Relaxed structures: I-42d CdSiAs2(110) on P4/nmm LaSF(001)

3 cells of CdSiAs2(110) on 8 of LaSF(001), with [1-10] along [100]; the film is strained by −1.4% and −3.2% in the plane and +1.7% along its normal. The learned potential PET-MAD placed the film on the substrate, for up to three pairs of terminations. DFT then relaxed up to 6 Å on each side of the interface, with the rest of the substrate held and the rest of the film rigid, and the same atoms of each slab alone.

The interface (66 As, 33 Cd, 48 F, 48 La, 48 S and 33 Si atoms), relaxed in r2SCAN+rVV10:
276
Lattice="-8.0772 0 0 -4.0386 -16.1543 0 0 0 56" pbc="T T F"
S -10.094 -12.114 6.554
S -6.056 -12.114 6.554
S -10.094 -8.076 6.554
S -6.056 -8.076 6.554
S -6.056 -4.037 6.554
S -2.017 -4.037 6.554
S -6.056 0.001 6.554
S -2.017 0.001 6.554
La -8.073 -14.14 7.45
La -4.034 -14.14 7.45
La -8.073 -10.101 7.45
La -4.034 -10.101 7.45
La -8.073 -6.063 7.45
La -4.034 -6.063 7.45
La -8.073 -2.024 7.45
La -4.034 -2.024 7.45
F -10.094 -14.139 9.065
F -6.055 -14.139 9.065
F -8.072 -12.12 9.067
F -4.033 -12.12 9.067
F -10.094 -10.1 9.065
F -6.055 -10.1 9.065
F -8.072 -8.082 9.067
F -4.033 -8.082 9.067
F -6.055 -6.061 9.065
F -2.017 -6.061 9.065
F -8.072 -4.043 9.067
F -4.033 -4.043 9.067
F -6.055 -2.023 9.065
F -2.017 -2.023 9.065
F -8.072 -0.005 9.067
F -4.033 -0.005 9.067
La -10.094 -12.117 10.671
La -6.056 -12.117 10.671
La -10.094 -8.079 10.671
La -6.056 -8.079 10.671
La -6.056 -4.04 10.671
La -2.017 -4.04 10.671
La -6.056 -0.002 10.671
La -2.017 -0.002 10.671
S -8.077 -14.135 11.495
S -4.039 -14.135 11.495
S -8.077 -10.097 11.495
S -4.039 -10.097 11.495
S -8.077 -6.058 11.495
S -4.039 -6.058 11.495
S -8.077 -2.019 11.495
S -4.039 -2.019 11.495
S -10.097 -12.116 13.6
S -6.058 -12.116 13.6
S -6.058 -8.077 13.6
S -2.019 -8.077 13.6
S -6.058 -4.039 13.6
S -2.019 -4.039 13.6
S -6.058 0 13.6
S -2.019 0 13.6
La -8.077 -14.135 14.422
La -4.039 -14.135 14.422
La -8.077 -10.097 14.422
La -4.039 -10.097 14.422
La -8.077 -6.058 14.422
La -4.039 -6.058 14.422
La -8.077 -2.019 14.422
La -4.039 -2.019 14.422
F -10.097 -14.135 16.014
F -6.058 -14.135 16.014
F -8.077 -12.116 16.014
F -4.039 -12.116 16.014
F -10.097 -10.097 16.014
F -6.058 -10.097 16.014
F -8.077 -8.077 16.014
F -4.039 -8.077 16.014
F -6.058 -6.058 16.014
F -2.019 -6.058 16.014
F -8.077 -4.039 16.014
F -4.039 -4.039 16.014
F -6.058 -2.019 16.014
F -2.019 -2.019 16.014
F -4.039 0 16.014
F 0 0 16.014
La -10.097 -12.116 17.605
La -6.058 -12.116 17.605
La -6.058 -8.077 17.605
La -2.019 -8.077 17.605
La -6.058 -4.039 17.605
La -2.019 -4.039 17.605
La -6.058 0 17.605
La -2.019 0 17.605
S -8.077 -14.135 18.427
S -4.039 -14.135 18.427
S -8.077 -10.097 18.427
S -4.039 -10.097 18.427
S -8.077 -6.058 18.427
S -4.039 -6.058 18.427
S -8.077 -2.019 18.427
S -4.039 -2.019 18.427
S -10.097 -12.116 20.532
S -6.058 -12.116 20.532
S -6.058 -8.077 20.532
S -2.019 -8.077 20.532
S -6.058 -4.039 20.532
S -2.019 -4.039 20.532
S -6.058 0 20.532
S -2.019 0 20.532
La -8.078 -10.108 21.307
La -4.035 -10.124 21.336
La -8.076 -6.05 21.292
La -4.044 -6.032 21.334
La -8.076 -14.126 21.407
La -4.039 -14.125 21.37
La -8.083 -2.018 21.437
La -4.034 -2.01 21.386
F -4.037 -8.035 22.741
F -10.066 -10.126 22.792
F -6.085 -10.135 22.808
F -8.077 -8.017 22.817
F -8.087 -12.132 22.902
F -6.121 -6.016 22.908
F -1.969 -6.017 22.924
F -10.149 -14.139 23.039
F -4.028 -12.198 22.959
F -8.068 -4.104 23.011
F -4.048 -3.972 23.046
F -6.009 -2.019 23.044
F -2.071 -1.993 23.039
F -4.054 -16.057 23.136
F -6 -14.168 23.054
F -4.019 -0.031 23.099
La -6.034 -8.154 24.312
La -2.037 -8.129 24.313
La -10.083 -16.107 24.639
La -10.07 -11.989 24.566
La -6.078 -12.005 24.556
La -6.065 -4.126 24.62
La -2.011 -4.129 24.612
La -6.063 -16.084 24.713
S -4.001 -9.961 25.037
S -8.114 -9.97 25.194
S -4.091 -6.221 25.194
S -8.079 -14.034 25.423
S -8.021 -6.33 25.415
S -8.1 -2.136 25.369
S -4.006 -2.142 25.7
S -4.023 -13.84 25.85
As -5.97 -11.196 27.424
As -9.999 -16.116 27.589
As -1.952 -4.94 27.623
As -10.289 -11.212 27.689
Si -8.235 -6.32 27.712
Cd -8.075 -12.657 27.807
Si -4.163 -12.54 27.808
As -6.206 -5.154 27.821
Si -4.191 -1.355 27.849
As -2.202 -0.116 27.847
Cd -3.957 -6.519 28.04
Cd -8.024 -1.492 27.969
As -8.236 -8.216 29.263
Cd -6.134 -9.783 29.615
Si -10.071 -9.73 29.558
As -4.216 -2.782 29.709
As -4.198 -13.737 29.786
Si -6.068 -15.08 29.869
As -3.926 -8.375 29.878
Si -6.056 -4.178 29.919
Cd -10.151 -15.159 29.973
As -7.972 -13.788 30.135
Cd -2.112 -4.241 30.1
As -7.977 -2.902 30.137
As -9.897 -10.884 31.656
Cd -8.062 -7.182 31.778
As -5.924 -5.655 31.762
As -1.857 -0.211 31.807
Si -4.052 -7.061 31.898
Si -8.081 -12.34 31.96
Cd -4.01 -12.282 32.001
Si -8.087 -1.576 32.016
Cd -4.004 -1.591 32.023
As -6.23 -10.91 32.063
As -2.147 -5.729 32.179
As -6.204 -0.268 32.211
As -8.245 -13.678 33.9
As -4.206 -8.294 33.9
As -8.245 -2.909 33.9
Si -10.109 -15.066 34.071
Cd -6.082 -15.097 34.062
Cd -10.121 -9.712 34.062
Si -6.071 -9.681 34.071
Cd -6.082 -4.327 34.062
Si -2.032 -4.297 34.071
As -3.907 -13.696 34.255
As -7.945 -8.312 34.255
As -3.907 -2.927 34.255
As -5.928 -11.003 36.01
As -1.889 -5.618 36.01
As -5.928 -0.234 36.01
Cd -8.102 -12.4 36.204
Si -4.056 -12.375 36.193
Si -8.094 -6.99 36.193
Cd -4.063 -7.015 36.204
Cd -8.102 -1.631 36.204
Si -4.056 -1.605 36.193
As -10.268 -10.987 36.366
As -6.229 -5.602 36.366
As -2.191 -0.217 36.366
As -4.206 -13.678 38.142
As -8.245 -8.294 38.142
As -4.206 -2.909 38.142
Cd -10.121 -15.097 38.304
Si -6.071 -15.066 38.313
Si -10.109 -9.681 38.313
Cd -6.082 -9.712 38.304
Si -6.071 -4.297 38.313
Cd -2.044 -4.327 38.304
As -7.945 -13.696 38.496
As -3.907 -8.312 38.496
As -7.945 -2.927 38.496
As -9.966 -11.003 40.251
As -5.928 -5.618 40.251
As -1.889 -0.234 40.251
Si -8.094 -12.375 40.435
Cd -4.063 -12.4 40.445
Cd -8.102 -7.015 40.445
Si -4.056 -6.99 40.435
Si -8.094 -1.605 40.435
Cd -4.063 -1.631 40.445
As -6.229 -10.987 40.607
As -2.191 -5.602 40.607
As -6.229 -0.217 40.607
As -8.245 -13.678 42.383
As -4.206 -8.294 42.383
As -8.245 -2.909 42.383
Cd -6.082 -15.097 42.545
Cd -10.121 -9.712 42.545
Cd -6.082 -4.327 42.545
Si -10.109 -15.066 42.554
Si -6.071 -9.681 42.554
Si -2.032 -4.297 42.554
As -3.907 -13.696 42.738
As -7.945 -8.312 42.738
As -3.907 -2.927 42.738
As -5.926 -10.983 44.526
As -1.887 -5.598 44.526
As -5.926 -0.214 44.526
Cd -8.121 -12.385 44.65
Si -4.043 -12.356 44.649
Si -8.082 -6.972 44.649
Cd -4.082 -7 44.65
Cd -8.121 -1.615 44.65
Si -4.043 -1.587 44.649
As -10.275 -10.949 44.852
As -6.237 -5.564 44.852
As -2.198 -0.179 44.852
As -4.178 -13.708 46.546
As -8.217 -8.323 46.546
As -4.178 -2.938 46.546
Si -6.099 -15.014 46.825
Si -10.138 -9.629 46.825
Si -6.099 -4.245 46.825
Cd -10.151 -15.203 46.945
Cd -6.112 -9.819 46.945
Cd -2.073 -4.434 46.945
As -8.016 -13.658 46.964
As -3.978 -8.273 46.964
As -8.016 -2.888 46.964
Cd -4.069 -12.011 48.497
Si -7.903 -11.877 48.46
Cd -8.108 -6.626 48.497
Si -3.864 -6.492 48.46
Cd -4.069 -1.241 48.497
Si -7.903 -1.107 48.46
As -5.836 -16.091 48.902
As -9.875 -10.706 48.902
As -5.836 -5.322 48.902
As -6.184 -10.865 49.459
As -2.145 -5.48 49.459
As -6.184 -0.096 49.459

The strained slab of I-42d CdSiAs2(110) alone (66 As, 33 Cd and 33 Si atoms), relaxed in r2SCAN+rVV10:
132
Lattice="-8.0772 0 0 -4.0386 -16.1543 0 0 0 35.84" pbc="T T F"
As -5.955 -10.828 6.762
As -1.916 -5.442 6.762
As -5.955 -0.057 6.762
As -6.334 -16.067 7.323
As -10.373 -10.682 7.324
As -6.335 -5.298 7.323
Cd -8.088 -11.968 7.711
Cd -4.05 -6.583 7.711
Cd -8.088 -1.198 7.711
Si -4.262 -11.859 7.797
Si -8.301 -6.474 7.796
Si -4.262 -1.089 7.796
Cd -10.069 -15.183 9.269
As -4.139 -13.648 9.277
Cd -6.03 -9.798 9.269
As -8.178 -8.263 9.277
Cd -1.992 -4.413 9.269
As -4.139 -2.878 9.276
Si -6.066 -14.997 9.404
Si -10.104 -9.612 9.404
Si -6.066 -4.228 9.404
As -7.975 -13.673 9.672
As -3.936 -8.288 9.672
As -7.975 -2.904 9.672
As -9.964 -10.928 11.367
As -5.925 -5.543 11.368
As -1.887 -0.158 11.368
Cd -4.045 -12.359 11.599
Si -8.116 -12.332 11.584
Cd -8.083 -6.974 11.599
Si -4.078 -6.947 11.584
Si -8.116 -1.562 11.584
Cd -4.044 -1.59 11.598
As -6.239 -10.945 11.694
As -2.2 -5.56 11.694
As -6.238 -0.176 11.694
As -8.255 -13.652 13.509
As -4.216 -8.268 13.509
As -8.255 -2.883 13.509
Cd -6.092 -15.07 13.671
Si -10.119 -15.04 13.68
Cd -10.131 -9.686 13.671
Si -6.08 -9.655 13.68
Cd -6.092 -4.301 13.671
Si -2.042 -4.271 13.68
As -3.917 -13.67 13.864
As -7.955 -8.285 13.864
As -3.917 -2.901 13.864
As -5.937 -10.977 15.618
As -1.899 -5.592 15.618
As -5.937 -0.207 15.618
Cd -8.111 -12.374 15.812
Si -4.066 -12.349 15.802
Si -8.104 -6.964 15.802
Cd -4.073 -6.989 15.812
Cd -8.111 -1.604 15.812
Si -4.066 -1.579 15.802
As -10.278 -10.961 15.974
As -6.239 -5.576 15.974
As -2.2 -0.191 15.974
As -4.216 -13.652 17.75
As -8.255 -8.268 17.75
As -4.216 -2.883 17.75
Cd -10.131 -15.07 17.912
Si -6.08 -15.04 17.921
Si -10.119 -9.655 17.921
Cd -6.092 -9.686 17.912
Si -6.08 -4.271 17.921
Cd -2.054 -4.301 17.912
As -7.955 -13.67 18.105
As -3.917 -8.285 18.105
As -7.955 -2.901 18.105
As -9.976 -10.977 19.859
As -5.937 -5.592 19.859
As -1.899 -0.207 19.859
Si -8.104 -12.349 20.043
Si -4.066 -6.964 20.043
Si -8.104 -1.579 20.043
Cd -4.073 -12.374 20.053
Cd -8.111 -6.989 20.053
Cd -4.073 -1.604 20.053
As -6.239 -10.961 20.215
As -2.2 -5.576 20.215
As -6.239 -0.191 20.215
As -8.255 -13.652 21.991
As -4.216 -8.268 21.991
As -8.255 -2.883 21.991
Cd -6.092 -15.07 22.153
Si -10.119 -15.04 22.162
Cd -10.131 -9.686 22.153
Si -6.08 -9.655 22.162
Cd -6.092 -4.301 22.153
Si -2.042 -4.271 22.162
As -3.917 -13.67 22.346
As -7.955 -8.285 22.346
As -3.917 -2.901 22.346
As -5.936 -10.957 24.134
As -1.897 -5.572 24.134
As -5.936 -0.187 24.134
Cd -8.131 -12.359 24.258
Si -4.053 -12.33 24.257
Cd -4.092 -6.974 24.258
Si -8.092 -6.945 24.257
Cd -8.131 -1.589 24.258
Si -4.053 -1.561 24.257
As -10.285 -10.923 24.46
As -6.247 -5.538 24.46
As -2.208 -0.153 24.46
As -4.188 -13.682 26.154
As -8.227 -8.297 26.154
As -4.188 -2.912 26.154
Si -6.109 -14.988 26.433
Si -10.148 -9.603 26.433
Si -6.109 -4.218 26.433
Cd -10.161 -15.177 26.553
As -8.026 -13.631 26.572
Cd -6.122 -9.792 26.553
As -3.988 -8.247 26.572
Cd -2.083 -4.408 26.553
As -8.026 -2.862 26.572
Cd -4.079 -11.985 28.106
Si -7.913 -11.851 28.068
Cd -8.118 -6.6 28.106
Si -3.874 -6.466 28.068
Cd -4.079 -1.215 28.106
Si -7.913 -1.081 28.068
As -5.846 -16.065 28.511
As -9.884 -10.68 28.511
As -5.846 -5.295 28.511
As -6.194 -10.839 29.067
As -2.155 -5.454 29.067
As -6.194 -0.07 29.067
